Relaxed structures from a DFT study of a single Co adatom on Ni(111) under 1.5% of biaxial compression

They can include metastable forms and reference structures, such as a clean host or a free molecule. Learned potentials proposed many of the starting structures, and made any amorphous part.

A clean slab (Ni64, net moment 50.7 μB), relaxed in r2SCAN+rVV10 with the first 32 atoms held:
64
Lattice="9.656 0 0 4.828 8.3623 0 0 0 21.5" pbc="T T F"
Ni 1.207 0.697 2
Ni 3.621 0.697 2
Ni 6.035 0.697 2
Ni 8.449 0.697 2
Ni 2.414 2.787 2
Ni 4.828 2.787 2
Ni 7.242 2.787 2
Ni 9.656 2.787 2
Ni 3.621 4.878 2
Ni 6.035 4.878 2
Ni 8.449 4.878 2
Ni 10.863 4.878 2
Ni 4.828 6.969 2
Ni 7.242 6.969 2
Ni 9.656 6.969 2
Ni 12.07 6.969 2
Ni 2.414 1.394 4.001
Ni 4.828 1.394 4.001
Ni 7.242 1.394 4.001
Ni 9.656 1.394 4.001
Ni 3.621 3.484 4.001
Ni 6.035 3.484 4.001
Ni 8.449 3.484 4.001
Ni 10.863 3.484 4.001
Ni 4.828 5.575 4.001
Ni 7.242 5.575 4.001
Ni 9.656 5.575 4.001
Ni 12.07 5.575 4.001
Ni 6.035 7.665 4.001
Ni 8.449 7.665 4.001
Ni 10.863 7.665 4.001
Ni 13.277 7.665 4.001
Ni 0 0 6.014
Ni 2.414 0 6.014
Ni 4.828 0 6.014
Ni 7.242 0 6.014
Ni 1.207 2.091 6.014
Ni 3.621 2.091 6.014
Ni 6.035 2.091 6.014
Ni 8.449 2.091 6.014
Ni 2.414 4.181 6.014
Ni 4.828 4.181 6.014
Ni 7.242 4.181 6.014
Ni 9.656 4.181 6.014
Ni 3.621 6.272 6.014
Ni 6.035 6.272 6.014
Ni 8.449 6.272 6.014
Ni 10.863 6.272 6.014
Ni 1.207 0.697 8.015
Ni 3.621 0.697 8.015
Ni 6.035 0.697 8.015
Ni 8.449 0.697 8.015
Ni 2.414 2.787 8.015
Ni 4.828 2.787 8.015
Ni 7.242 2.787 8.015
Ni 9.656 2.787 8.015
Ni 3.621 4.878 8.015
Ni 6.035 4.878 8.015
Ni 8.449 4.878 8.015
Ni 10.863 4.878 8.015
Ni 4.828 6.969 8.015
Ni 7.242 6.969 8.015
Ni 9.656 6.969 8.015
Ni 12.07 6.969 8.015

A clean slab (Ni64, net moment 43.2 μB), relaxed in RPBE with the first 32 atoms held:
64
Lattice="9.9003 0 0 4.9501 8.5739 0 0 0 22.0439" pbc="T T F"
Ni 1.238 0.714 2.051
Ni 3.713 0.714 2.051
Ni 6.188 0.714 2.051
Ni 8.663 0.714 2.051
Ni 2.475 2.858 2.051
Ni 4.95 2.858 2.051
Ni 7.425 2.858 2.051
Ni 9.9 2.858 2.051
Ni 3.713 5.001 2.051
Ni 6.188 5.001 2.051
Ni 8.663 5.001 2.051
Ni 11.138 5.001 2.051
Ni 4.95 7.145 2.051
Ni 7.425 7.145 2.051
Ni 9.9 7.145 2.051
Ni 12.375 7.145 2.051
Ni 2.475 1.429 4.102
Ni 4.95 1.429 4.102
Ni 7.425 1.429 4.102
Ni 9.9 1.429 4.102
Ni 3.713 3.572 4.102
Ni 6.188 3.572 4.102
Ni 8.663 3.572 4.102
Ni 11.138 3.572 4.102
Ni 4.95 5.716 4.102
Ni 7.425 5.716 4.102
Ni 9.9 5.716 4.102
Ni 12.375 5.716 4.102
Ni 6.188 7.859 4.102
Ni 8.663 7.859 4.102
Ni 11.138 7.859 4.102
Ni 13.613 7.859 4.102
Ni 0 0 6.163
Ni 2.475 0 6.163
Ni 4.95 0 6.163
Ni 7.425 0 6.163
Ni 1.238 2.143 6.163
Ni 3.713 2.143 6.163
Ni 6.188 2.143 6.163
Ni 8.663 2.143 6.163
Ni 2.475 4.287 6.163
Ni 4.95 4.287 6.163
Ni 7.425 4.287 6.163
Ni 9.9 4.287 6.163
Ni 3.713 6.43 6.163
Ni 6.188 6.43 6.163
Ni 8.663 6.43 6.163
Ni 11.138 6.43 6.163
Ni 1.238 0.714 8.207
Ni 3.713 0.714 8.207
Ni 6.188 0.714 8.207
Ni 8.663 0.714 8.207
Ni 2.475 2.858 8.207
Ni 4.95 2.858 8.207
Ni 7.425 2.858 8.207
Ni 9.9 2.858 8.207
Ni 3.713 5.001 8.207
Ni 6.188 5.001 8.207
Ni 8.663 5.001 8.207
Ni 11.138 5.001 8.207
Ni 4.95 7.145 8.207
Ni 7.425 7.145 8.207
Ni 9.9 7.145 8.207
Ni 12.375 7.145 8.207

A clean slab (Ni64, net moment 43.3 μB), relaxed in RPBE with the first 32 atoms held:
64
Lattice="9.9003 0 0 4.9501 8.5739 0 0 0 22.0439" pbc="T T F"
Ni 1.238 0.714 2.051
Ni 3.713 0.714 2.051
Ni 6.188 0.714 2.051
Ni 8.663 0.714 2.051
Ni 2.475 2.858 2.051
Ni 4.95 2.858 2.051
Ni 7.425 2.858 2.051
Ni 9.9 2.858 2.051
Ni 3.713 5.001 2.051
Ni 6.188 5.001 2.051
Ni 8.663 5.001 2.051
Ni 11.138 5.001 2.051
Ni 4.95 7.145 2.051
Ni 7.425 7.145 2.051
Ni 9.9 7.145 2.051
Ni 12.375 7.145 2.051
Ni 2.475 1.429 4.102
Ni 4.95 1.429 4.102
Ni 7.425 1.429 4.102
Ni 9.9 1.429 4.102
Ni 3.713 3.572 4.102
Ni 6.188 3.572 4.102
Ni 8.663 3.572 4.102
Ni 11.138 3.572 4.102
Ni 4.95 5.716 4.102
Ni 7.425 5.716 4.102
Ni 9.9 5.716 4.102
Ni 12.375 5.716 4.102
Ni 6.188 7.859 4.102
Ni 8.663 7.859 4.102
Ni 11.138 7.859 4.102
Ni 13.613 7.859 4.102
Ni 0 0 6.163
Ni 2.475 0 6.163
Ni 4.95 0 6.163
Ni 7.425 0 6.163
Ni 1.238 2.143 6.163
Ni 3.713 2.143 6.163
Ni 6.188 2.143 6.163
Ni 8.663 2.143 6.163
Ni 2.475 4.287 6.163
Ni 4.95 4.287 6.163
Ni 7.425 4.287 6.163
Ni 9.9 4.287 6.163
Ni 3.713 6.43 6.163
Ni 6.188 6.43 6.163
Ni 8.663 6.43 6.163
Ni 11.138 6.43 6.163
Ni 1.238 0.714 8.207
Ni 3.713 0.714 8.207
Ni 6.188 0.714 8.207
Ni 8.663 0.714 8.207
Ni 2.475 2.858 8.207
Ni 4.95 2.858 8.207
Ni 7.425 2.858 8.207
Ni 9.9 2.858 8.207
Ni 3.713 5.001 8.207
Ni 6.188 5.001 8.207
Ni 8.663 5.001 8.207
Ni 11.138 5.001 8.207
Ni 4.95 7.145 8.207
Ni 7.425 7.145 8.207
Ni 9.9 7.145 8.207
Ni 12.375 7.145 8.207
